Relaxed surfaces of Mg3Ta4O12F2 (C2/c)

Miller indices refer to the conventional cell with roughly a = 33.3 Å, b = 5.7 Å, c = 5.1 Å, beta = 95.8°. A slab's termination, or an adsorbate's site, needn't be the most stable one. Unless it was free, the lattice is the bulk crystal's, which may come from another functional.

A (100) slab (4 F, 6 Mg, 24 O and 8 Ta atoms), relaxed in r2SCAN:
42
Lattice="5.0681 0 0 0 5.7065 0 0 0 31.2319" pbc="T T F"
F 0.338 2.259 7.543
F 2.873 3.448 7.543
Mg 3.84 2.13 8.557
Mg 1.306 3.577 8.557
O 2.135 2.124 9.688
O 4.669 3.583 9.688
O 4.698 0.629 9.889
O 2.164 5.078 9.889
Ta 1.287 0.98 10.806
Ta 3.821 4.726 10.806
O 2.959 0.705 12
O 0.425 5.001 12
O 0.427 2.132 12.16
O 2.961 3.574 12.16
Ta 3.844 1.842 13.352
Ta 1.31 3.864 13.352
O 2.182 2.252 14.254
O 4.716 3.455 14.254
O 4.611 0.666 14.494
O 2.077 5.041 14.494
Mg 1.267 0.912 15.616
Mg 3.801 4.795 15.616
O 2.991 0.666 16.738
O 0.457 5.041 16.738
O 0.352 2.252 16.978
O 2.886 3.455 16.978
Ta 3.758 1.842 17.88
Ta 1.224 3.864 17.88
O 2.107 2.132 19.072
O 4.641 3.574 19.072
O 4.643 0.705 19.232
O 2.109 5.001 19.232
Ta 1.247 0.98 20.426
Ta 3.781 4.726 20.426
O 2.904 0.629 21.343
O 0.37 5.078 21.343
O 0.399 2.124 21.544
O 2.933 3.583 21.544
Mg 3.762 2.13 22.675
Mg 1.228 3.577 22.675
F 2.196 2.259 23.689
F 4.73 3.448 23.689

A (110) slab (8 F, 12 Mg, 48 O and 16 Ta atoms), relaxed in r2SCAN:
84
Lattice="5.0681 0 0 -1.202 16.8019 0 0 0 26.8779" pbc="T T F"
O 0.66 5.115 6.776
O 3.065 3.568 7.844
Ta 1.608 4.766 8.181
O 4.82 1.234 8.271
F 0.359 8.385 8.628
O 0.695 11.659 8.568
O 1.58 15.821 8.657
O 2.254 6.393 8.822
Mg 3.819 7.523 8.753
Mg 1.266 0.218 9.005
O 3.333 13.482 9.031
Ta 3.953 2.508 9.177
O 0.435 3.799 9.397
O 2.265 1.741 9.821
F 2.851 8.779 9.816
Ta -0.269 12.474 9.753
Ta 2.45 14.926 9.937
Mg 1.263 7.606 10.184
O -0.41 6.475 10.267
O -0.93 15.859 10.293
O 0.901 13.786 10.578
O 2.965 4.064 10.705
O 4.176 11.196 10.949
O 4.785 1.92 10.994
Mg 2.578 10.1 11.164
Ta 1.353 2.894 11.259
F 0.917 9.112 11.436
O 1.615 16.077 11.458
Ta 3.87 5.549 11.628
O 2.225 6.512 11.865
O 3.431 13.96 11.905
Ta -0.019 15.241 12.031
O 0.462 4.429 12.138
O 1.715 11.536 12.276
Mg 3.801 0.815 12.525
O 2.116 1.976 12.616
Mg 0.002 10.505 12.624
F 3.461 9.292 12.675
O -0.785 16.554 13.007
O -0.304 6.707 13.071
Ta 2.522 12.854 13.261
O 0.872 14.082 13.372
O 2.994 4.658 13.505
Ta 1.344 5.886 13.617
O 4.17 12.033 13.807
O 4.651 2.186 13.871
F 0.405 9.448 14.202
Mg 3.864 8.235 14.254
O 1.75 16.764 14.262
Mg 1.267 1.123 14.353
O 2.151 7.204 14.602
O 3.404 14.311 14.74
Ta 3.885 3.499 14.847
O 0.435 4.78 14.973
O 1.641 12.228 15.013
Ta -0.004 13.191 15.25
O 2.251 2.663 15.419
F 2.949 9.628 15.442
Ta 2.513 15.846 15.619
Mg 1.288 8.64 15.714
O 0.284 0.018 15.884
O -0.31 7.544 15.929
O 0.901 14.676 16.173
O 2.965 4.954 16.3
O 4.796 2.881 16.585
O -0.792 12.265 16.611
Mg 2.603 11.134 16.694
Ta 1.416 3.814 16.941
O 2.803 0.197 17.056
Ta 4.135 6.266 17.125
F 1.015 9.961 17.062
O 3.431 14.941 17.48
Ta -0.087 16.232 17.701
O 0.533 5.258 17.847
Mg 3.802 1.72 17.873
Mg 0.047 11.217 18.125
O 1.612 12.347 18.056
O 2.286 2.919 18.221
O 3.171 7.081 18.31
F 3.507 10.355 18.25
O 0.248 0.704 18.607
Ta 2.258 13.974 18.697
O 0.801 15.172 19.034
O 3.206 13.624 20.102
